Relaxed structures: amorphous Ti52B30Al18

A learned potential made each cell by melting and quenching, and DFT then relaxed it at 0 K.

A cell of the glass, with its volume free (18 Al, 30 B and 52 Ti atoms), relaxed in r2SCAN:
100
Lattice="11.0298 0 0 0 11.0298 0 0 0 11.0298" pbc="T T T"
B 0.562 3.394 0.068
B 7.046 9.242 0.089
Ti 7.694 6.789 0.159
Ti 4.881 10.63 0.168
B 1.026 5.05 0.268
B 3.195 8.752 0.512
Al 5.064 5.324 0.573
B 8.118 4.347 1.026
Ti 6.223 2.781 1.087
Ti 2.694 3.954 1.118
Ti 9.423 2.613 1.259
Ti 9.003 8.984 1.45
Ti 1.081 1.621 1.47
Ti 7.337 0.124 1.574
Al 3.804 1.579 1.619
B 0.32 4.116 1.663
Ti 0.415 6.707 1.682
B 2.2 8.076 1.743
Al 0.61 9.598 1.763
B 9.098 6.839 1.974
Ti 6.853 5.706 2.251
Al 6.201 8.746 2.291
Ti 3.535 9.87 2.386
B 7.78 3.677 2.548
Ti 3.969 6.808 2.702
Al 9.816 0.365 2.777
B 7.475 2.037 2.893
Ti 9.607 4.958 2.983
Ti 4.84 3.896 3.063
B 9.988 7.679 3.263
B 8.881 2.768 3.628
Ti 1.668 5.048 3.599
Ti 5.565 1.11 3.719
B 10.399 9.396 3.709
Al 1.276 0.1 3.772
Ti 0.099 2.599 3.879
Ti 1.454 8.276 3.941
B 5.65 5.799 4.015
B 0.011 6.514 4.136
Ti 7.795 6.999 4.061
Ti 8.143 9.57 4.051
Ti 3.005 2.438 4.221
Ti 7.135 3.961 4.722
Al 3.604 10.731 4.811
Ti 8.073 0.943 4.858
Ti 5.166 7.891 4.957
B 3.036 7.046 5.085
B 5.087 2.903 5.448
Ti 4.092 5.073 5.428
B 6.274 5.914 5.535
Ti 9.909 7.89 5.553
Al 10.028 5.176 5.684
Ti 10.533 10.595 5.819
B 4.403 1.373 5.906
Al 5.841 10.459 5.9
Al 1.369 3.778 6.103
Ti 1.83 1.067 6.237
Ti 1.267 6.539 6.221
Ti 9.466 2.522 6.357
Ti 2.646 9.011 6.436
Al 7.993 9.401 6.759
B 5.517 6.404 6.915
Ti 7.833 6.529 6.92
B 0.425 8.714 6.898
Ti 6.503 1.668 7.018
B 10.979 1.26 7.432
Ti 3.601 2.877 7.382
Ti 6.251 4.272 7.351
Al 5.345 8.464 7.68
Ti 3.479 6.447 7.802
B 10.065 9.175 7.774
Ti 3.998 0.149 7.899
B 1.199 2.323 7.959
B 1.474 8.151 8.062
Al 9.321 4.433 8.193
Ti 9.103 0.241 8.261
B 8.238 2.529 8.329
Ti 10.449 6.869 8.272
Ti 0.988 10.555 8.365
Ti 1.308 4.479 9.067
B 8.299 6.065 9.122
Al 6.042 6.294 9.068
B 1.612 6.877 9.085
Ti 6.453 10.412 9.089
Ti 8.378 8.447 9.237
Ti 3.19 8.828 9.266
Ti 10.424 2.352 9.42
Al 5.276 1.946 9.51
Al 4.092 4.293 9.57
Ti 2.39 2.035 9.977
Ti 7.31 4.084 9.986
Ti 0.254 8.517 10.243
Al 7.903 1.48 10.273
B 0.611 6.337 10.319
B 8.224 10.318 10.557
Ti 9.867 5.131 10.879
Ti 5.232 8 10.872
Al 2.102 10.625 10.926
Ti 10.315 0.088 10.958
Ti 2.738 6.582 10.965

A cell of the glass, with its volume free (18 Al, 30 B and 52 Ti atoms), relaxed in r2SCAN:
100
Lattice="11.0249 0 0 0 11.0249 0 0 0 11.0249" pbc="T T T"
B 8.72 7.929 0.068
Ti 4.405 0.709 0.182
Ti 10.823 8.448 0.194
Ti 1.582 4.045 0.559
Al 4.255 5.14 0.581
Al 6.114 9.796 0.582
Ti 7.4 1.427 0.655
Al 6.846 4.352 0.677
Ti 2.082 1.266 1.031
B 10.92 5.636 0.997
Ti 6.665 7.211 0.967
Ti 9.888 3.416 1.147
Ti 10.225 0.666 1.189
B 0.913 10.289 1.257
Ti 1.779 6.769 1.389
Ti 3.045 9.529 1.493
Ti 8.752 5.947 1.793
Ti 4.723 2.719 1.873
Ti 8.373 9.389 2.1
B 10.556 9.696 2.119
B 1.036 8.838 2.186
Al 4.123 7.187 2.382
B 3.674 0.572 2.507
Al 7.541 3.226 2.807
Al 1.075 2.766 2.85
Ti 6.032 5.524 3.022
Ti 10.34 7.625 3.027
Ti 3.124 4.735 3.201
B 7.606 7.24 3.195
Al 8.709 0.886 3.302
Ti 0.333 5.203 3.347
Ti 1.018 10.983 3.356
Ti 5.798 0.765 3.454
Ti 5.841 8.707 3.66
B 7.384 10.354 4.032
Ti 1.958 7.875 4.122
Al 3.499 10.193 4.197
Al 5.206 3.344 4.407
Ti 3.018 1.777 4.503
Ti 8.666 5.253 4.495
B 1.622 3.813 4.73
B 6.788 6.771 4.729
Ti 10.427 2.547 4.851
Ti 8.264 8.556 4.891
Ti 4.265 6.514 5.121
Al 10.704 9.388 5.059
B 2.158 5.498 5.153
Al 7.547 2.435 5.263
Al 10.33 6.956 5.736
B 4.404 8.849 5.671
Ti 9.094 0.299 5.956
B 1.419 2.65 6.014
B 7.879 6.733 6.013
Al 6.425 10.415 5.958
Ti 1.361 0.006 6.099
B 1.554 6.839 6.136
Ti 6.393 4.974 6.189
Ti 3.378 3.908 6.344
B 1.085 8.423 6.423
Ti 0.46 4.644 6.533
Ti 6.034 7.723 6.736
Ti 3.906 10.844 6.827
B 2.593 1.796 6.904
Ti 5.351 2.06 6.862
B 2.688 5.9 6.914
Ti 8.969 3.423 7.19
B 4.477 5.889 7.411
Ti 3.103 8.091 7.424
Ti 8.424 9.067 7.54
Ti 0.027 1.72 7.61
B 1.733 3.216 7.713
B 5.039 4.158 7.886
Ti 8.648 6.098 7.857
B 6.678 3.586 7.996
B 9.446 0.062 8.199
Ti 0.117 9.454 8.156
Ti 7.446 1.171 8.269
Ti 0.335 6.786 8.253
B 4.872 7.258 8.592
Ti 5.584 9.703 8.662
B 4.915 0.821 8.882
Ti 2.86 5.062 9.094
Ti 2.642 1.936 9.209
Ti 0.09 3.972 9.237
Ti 6.031 5.527 9.276
Ti 7.085 7.768 9.44
B 9.399 7.965 9.381
Al 2.998 10.144 9.451
Al 8.074 3.643 9.676
Ti 5.413 2.834 9.822
Al 9.531 1.621 9.878
Al 2.009 7.765 9.913
B 6.251 0.465 9.992
Ti 8.551 10.105 10.143
Al 0.614 11.013 10.145
Ti 9.364 5.889 10.351
B 0.717 5.971 10.472
B 0.46 2.166 10.606
Ti 4.43 7.818 10.672
B 3.521 2.957 11.013

A cell of the glass, with its volume free (18 Al, 30 B and 52 Ti atoms), relaxed in r2SCAN:
100
Lattice="11.0291 0 0 0 11.0291 0 0 0 11.0291" pbc="T T T"
Al 0.296 0.545 0.052
B 10.981 5.967 0.06
Ti 4.943 2.059 0.159
Al 2.206 3.101 0.182
B 0.843 7.409 0.329
Ti 9.46 4.337 0.471
B 5.346 6.766 0.643
Al 6.687 10.924 0.636
B 3.326 9.577 0.807
Ti 4.268 4.776 0.937
B 4.691 10.526 1.29
Ti 2.698 0.686 1.369
Ti 3.147 7.306 1.444
Ti 9.425 9.831 1.426
Ti 1.15 9.31 1.616
Ti 1.304 5.037 1.798
Ti 7.34 5.877 1.845
B 8.475 7.764 1.827
Al 9.671 1.671 1.876
B 0.799 2.458 1.895
Ti 6.319 8.487 1.862
Ti 7.232 2.991 2.075
B 5.015 3.043 2.234
Ti 10.525 6.997 2.307
B 5.141 6.41 2.376
Ti 2.842 2.903 2.68
B 5.574 4.724 2.801
Ti 5.231 0.875 3.063
Ti 3.48 9.683 3.132
Al 7.891 0.143 3.205
Ti 10.51 3.617 3.284
Ti 0.574 0.556 3.353
B 10.782 9.197 3.45
B 4.391 7.622 3.49
B 6.98 4.454 3.717
Ti 3.47 5.496 3.713
B 0.561 5.534 3.885
Ti 8.473 8.518 3.856
Ti 1.694 7.58 4.047
Ti 8.88 5.408 4.21
Al 5.924 9.235 4.254
Ti 5.108 3.307 4.493
Al 2.937 1.078 4.583
Ti 6.223 6.474 4.567
Ti 8.187 2.534 4.726
B 10.692 1.983 4.897
Ti 1.505 3.582 4.931
B 4.562 10.689 5.004
B 6.911 4.374 5.38
B 4.867 1.292 5.5
Al 10.473 8.384 5.58
Al 1.739 9.868 5.607
Ti 9.629 11.015 5.608
Ti 6.774 0.252 5.704
B 8.759 7.027 5.723
Ti 4.07 8.204 5.81
Ti 10.855 5.793 6.039
Al 2.54 5.93 6.177
Ti 1.068 1.254 6.545
Ti 7.524 8.676 6.534
Al 3.584 2.796 6.74
Ti 10.042 2.995 6.737
Ti 5.123 5.177 6.729
B 8.221 1.395 7.032
Ti 6.31 2.747 6.979
Ti 7.913 5.413 7.018
B 5.833 7.214 7.05
Ti 3.92 0.142 7.194
B 10.97 9.813 7.275
B 8.168 10.738 7.389
Ti 1.217 7.768 7.602
Al 1.447 4.108 7.679
B 9.345 9.619 7.714
Ti 9.45 7.422 8.085
Al 5.422 9.123 8.147
Al 3.828 6.935 8.319
Al 1.602 10.459 8.444
Ti 9.954 0.61 8.465
B 6.584 4.426 8.616
Ti 6.571 0.552 8.752
B 4.698 1.912 8.767
Ti 8.431 3.05 8.838
Ti 10.326 5.242 8.878
Ti 2.433 1.877 9.003
B 6.147 2.746 9.242
Ti 4.352 4.197 9.197
Ti 6.332 6.643 9.327
B 8.137 5.309 9.364
Al 10.972 2.788 9.627
Ti 7.984 9.466 9.579
B 0.313 7.101 9.701
Ti 10.674 9.239 9.766
Al 3.925 10.948 9.974
Ti 2 5.597 10.064
Ti 2.427 8.489 10.057
B 4.109 6.585 10.452
Ti 8.438 1.469 10.672
Ti 5.146 8.757 10.715
Al 6.764 4.199 10.793
Ti 9.055 7.14 10.814

A cell of the glass, with its volume free (18 Al, 30 B and 52 Ti atoms), relaxed in r2SCAN:
100
Lattice="10.9907 0 0 0 10.9907 0 0 0 10.9907" pbc="T T T"
B 7.415 0.881 0.032
B 8.286 10.359 0.117
Ti 0.686 6.426 0.209
Ti 1.693 0.624 0.321
Ti 0.722 3.465 0.476
B 5.2 8.618 0.532
B 6.514 4.291 0.596
Al 3.309 7.465 0.618
B 3.961 1.694 0.876
Ti 8.251 2.937 0.865
B 9.759 7.602 0.855
Ti 8.871 5.527 1.02
Ti 5.723 6.385 1.122
Ti 4.122 10.448 1.334
B 8.357 0.596 1.416
B 2.53 2.496 1.434
Ti 4.431 3.781 1.678
Al 1.659 9.026 1.771
Ti 9.805 9.817 1.838
Ti 6.745 9.81 1.869
B 10.032 3.874 2.033
Ti 6.123 1.451 2.094
Al 10.193 1.632 2.163
B 10.978 5.228 2.362
Ti 2.118 6.038 2.507
Al 7.711 7.397 2.506
Ti 6.687 4.709 2.931
B 4.383 5.893 2.896
Ti 4.406 8.283 2.951
Ti 1.304 0.467 3.071
Ti 1.166 3.353 3.107
Ti 10.4 7.454 3.162
Ti 3.651 1.533 3.26
B 3.168 10.208 3.345
B 4.994 10.575 3.396
Al 8.115 0.188 3.688
B 5.443 2.962 3.704
B 8.589 8.987 3.66
Al 7.672 2.702 4.244
Ti 9.41 4.867 4.213
B 3.425 6.617 4.228
Ti 3.587 4.239 4.33
Ti 1.951 8.606 4.434
B 8.371 7.333 4.48
Ti 10.453 10.275 4.466
Ti 5.794 6.578 4.576
B 2.268 2.27 4.728
Ti 6.508 9.181 4.696
Al 10.292 2.001 4.813
Ti 5.714 1.109 5.122
Ti 0.956 6.059 5.083
B 4.014 7.829 5.298
B 9.768 6.857 5.44
B 10.966 8.134 5.383
Al 4.024 10.092 5.404
Ti 5.832 4.154 5.875
Ti 1.598 0.566 5.963
Al 1.081 3.506 5.988
Ti 8.83 8.894 6.095
B 0.526 9.524 6.245
Ti 8.264 0.751 6.325
Al 7.785 6.104 6.296
Ti 3.327 5.871 6.457
Ti 3.565 2.657 6.701
Al 8.299 3.491 6.921
B 10.328 10.624 6.853
Ti 5.392 7.446 7.032
Ti 2.57 8.64 7.064
Ti 10.219 5.307 7.195
Ti 6.226 10.12 7.248
B 1.265 6.347 7.422
Al 5.954 1.974 7.663
Ti 10.413 1.954 7.692
Ti 10.796 8.121 7.819
B 1.783 1.896 8.01
Ti 3.715 0.311 8.184
Al 7.644 7.914 8.349
B 4.459 9.075 8.432
Al 4.554 4.606 8.481
Ti 1.557 4.283 8.556
Ti 0.898 10.779 8.604
Ti 8.973 10.235 8.697
B 0.369 6.135 8.897
Ti 2.502 7.1 8.997
Al 8.04 1.986 9.109
Ti 7.23 4.943 9.356
B 0.809 2.099 9.501
Ti 9.902 4.056 9.649
Ti 5.227 7.237 9.623
Al 9.474 6.697 9.724
Ti 3.031 2.539 9.881
Ti 3.053 9.497 10.075
Ti 5.961 10.262 10.052
Ti 5.653 2.308 10.384
B 4.001 0.618 10.476
Ti 9.992 0.969 10.546
Ti 10.812 9.15 10.514
B 5.228 4.694 10.561
Al 3.031 5.104 10.762
Al 7.727 8.21 10.97

A cell of the glass, with its volume free (18 Al, 30 B and 52 Ti atoms), relaxed in r2SCAN:
100
Lattice="11.0372 0 0 0 11.0372 0 0 0 11.0372" pbc="T T T"
Ti 0.296 10.517 0.05
Ti 5.731 9.734 0.132
Ti 8.953 3.522 0.353
Al 1.532 7.957 0.635
Ti 2.164 5.16 0.66
Al 4.811 1.189 0.813
Al 4.879 5.177 0.868
B 8.77 6.18 0.951
Ti 7.501 1.026 1.146
B 0.129 3.902 1.115
Ti 9.728 8.485 1.196
B 7.798 9.78 1.234
Al 3.131 10.069 1.16
B 9.362 10.76 1.167
B 1.53 2.92 1.363
Ti 10.887 6.089 1.75
Ti 10.415 1.759 1.865
Ti 4.131 7.721 1.858
Ti 6.913 7.781 1.87
Al 7.142 5.303 2.151
B 10.748 10.58 2.33
Ti 6.109 3.03 2.434
Al 3.376 3.215 2.449
Ti 1.788 0.904 2.546
B 8.885 6.592 2.592
Ti 5.741 10.188 2.63
Al 2.132 6.281 3.053
Ti 0.812 8.734 3.126
Ti 9.227 4.205 3.188
Ti 0.857 3.686 3.45
B 9.826 7.711 3.402
Ti 8.75 9.935 3.41
Ti 4.685 5.328 3.603
Al 4.387 1.14 3.819
Al 7.126 0.956 3.871
B 6.903 4.53 4.213
Al 3.267 9.789 4.155
B 7.573 2.967 4.31
Al 5.698 8.017 4.306
Ti 9.625 1.819 4.44
Ti 11.005 6.044 4.663
Ti 8.092 6.661 4.664
B 2.333 4.967 4.767
Ti 0.563 10.734 5.006
B 0.754 1.986 5.191
Ti 3.28 7.114 5.214
Ti 2.832 2.779 5.273
Al 9.906 8.549 5.395
Ti 5.609 3.04 5.494
B 7.65 1.911 5.721
Ti 5.844 10.608 5.701
B 3.722 4.856 5.793
Ti 8.199 4.175 6.04
Ti 5.841 5.76 5.972
Ti 10.818 3.651 6.337
Ti 8.869 10.951 6.291
B 10.668 1.317 6.353
Al 1.095 7.887 6.417
B 9.052 2.145 6.718
Ti 7.616 8.795 6.878
Al 4.166 1.122 7.125
Ti 1.837 5.288 7.122
B 3.95 6.017 7.08
Ti 4.985 8.142 7.069
B 0.239 11.008 7.245
Al 10.245 6.267 7.377
Ti 1.557 1.748 7.549
Ti 2.545 9.828 7.45
B 2.959 7.33 7.625
Al 7.731 6.298 7.788
Ti 7.018 1.632 7.873
Ti 3.835 3.634 7.886
Al 6.318 4.207 8.101
Ti 10.439 9.229 8.206
B 0.063 3.18 8.537
Ti 5.527 10.363 8.463
Ti 9.953 1.202 8.637
B 1.643 3.61 8.809
Ti 8.844 3.78 8.758
B 0.907 10.982 8.855
Ti 1.254 7.264 9.154
Ti 4.366 5.969 9.325
Al 6.55 8.048 9.291
B 5.009 1.518 9.433
B 2.33 4.984 9.42
B 1.586 9.532 9.466
Ti 3.035 0.372 9.718
Ti 9.298 7.235 9.843
Ti 3.66 8.532 9.805
Ti 0.028 4.94 9.943
Ti 8.314 10.312 9.891
B 6.54 0.831 10.014
B 8.11 1.694 10.031
Ti 0.594 2.225 10.476
Ti 6.316 3.113 10.493
Ti 7.194 5.739 10.465
Ti 3.323 3.083 10.585
B 9.49 1.089 10.977
B 5.369 7.272 11.027
B 7.76 8.52 11.013

A cell of the glass, with its volume free (18 Al, 30 B and 52 Ti atoms), relaxed in r2SCAN:
100
Lattice="10.9942 0 0 0 10.9942 0 0 0 10.9942" pbc="T T T"
Al 6.173 2.753 0.018
Ti 10.293 8.789 0.085
Ti 10.612 0.76 0.153
B 4.408 9.426 0.218
Ti 4.845 5.144 0.306
Ti 1.946 7.871 0.294
Al 4.498 0.634 0.428
Al 8.672 6.299 0.749
B 1.148 10.115 0.763
Ti 1.926 1.427 0.866
Ti 2.188 5.104 1.198
Al 8.553 2.238 1.364
Al 4.274 7.586 1.506
Al 3.835 3.157 1.74
Ti 5.973 9.696 1.944
Ti 10.545 4.025 1.982
Al 10.914 6.818 2.026
Ti 7.024 4.297 2.064
Al 8.84 10.911 2.118
Ti 3.071 9.994 2.234
B 1.61 3.064 2.429
Ti 6.595 6.847 2.435
Ti 8.653 8.407 2.565
Ti 5.898 1.751 2.694
Ti 0.226 9.413 2.761
Ti 0.209 1.377 2.911
Ti 2.212 7.217 3.149
Ti 4.558 5.32 3.18
Ti 3.028 1.483 3.612
Al 8.818 5.611 3.55
B 4.961 10.82 3.808
Ti 8.231 2.639 4.028
B 4.41 3.155 4.128
B 6.075 3.66 4.233
B 2.108 9.147 4.161
B 1.375 10.716 4.239
Al 7.189 10.686 4.189
Ti 2.291 4.26 4.257
Ti 4.616 8.355 4.269
Ti 9.902 0.165 4.596
B 6.737 5.288 4.562
Ti 10.867 6.765 4.749
B 9.715 8.855 4.73
B 3.234 6.326 4.838
Ti 10.676 3.705 4.866
Ti 7.511 7.816 4.911
B 2.601 8.009 5.4
Ti 3.288 10.555 5.444
Ti 5.605 1.703 5.484
B 7.935 1.189 5.726
B 3.469 2.464 5.663
Ti 4.611 4.806 5.834
Ti 1.266 1.168 5.976
Ti 0.647 9.115 6.048
B 3.961 7.099 6.121
B 5.533 7.586 6.245
B 9.457 7.944 6.219
Ti 8.846 5.713 6.271
B 6.545 6.105 6.256
Ti 7.36 3.613 6.392
Al 5.812 9.983 6.365
Ti 8.73 10.141 6.579
Ti 9.744 2 6.813
Ti 2.072 6.242 6.895
B 4.219 3.003 7.131
Ti 1.969 3.506 7.063
B 10.659 6.998 7.111
Ti 3.545 8.832 7.454
B 2.04 10.571 7.496
Ti 7.279 7.931 7.576
Ti 3.94 0.871 7.782
B 7.106 5.637 7.755
B 9.903 8.559 7.811
B 3.8 4.467 7.945
Ti 7.157 1.083 7.968
Ti 10.609 4.572 7.952
B 8.352 2.977 8.35
B 8.282 4.629 8.338
Ti 4.902 6.488 8.307
Al 10.952 10.45 8.263
Ti 5.923 3.577 8.483
Al 1.369 1.484 8.812
Al 0.781 7.828 8.821
Ti 9.169 6.668 8.956
B 2.87 7.471 9.105
Ti 5.622 9.99 9.186
Al 8.425 9.635 9.275
Ti 9.416 1.292 9.358
Ti 2.396 5.298 9.426
B 5.472 1.278 9.532
Ti 3.606 2.817 9.749
B 4.098 8.444 9.809
Al 6.964 5.588 9.909
Ti 2.474 10.193 9.925
Al 0.654 3.343 10.423
Ti 8.953 3.858 10.353
B 3.818 6.794 10.363
Al 0.014 5.83 10.67
Ti 6.442 7.986 10.781
Ti 7.236 0.255 10.973
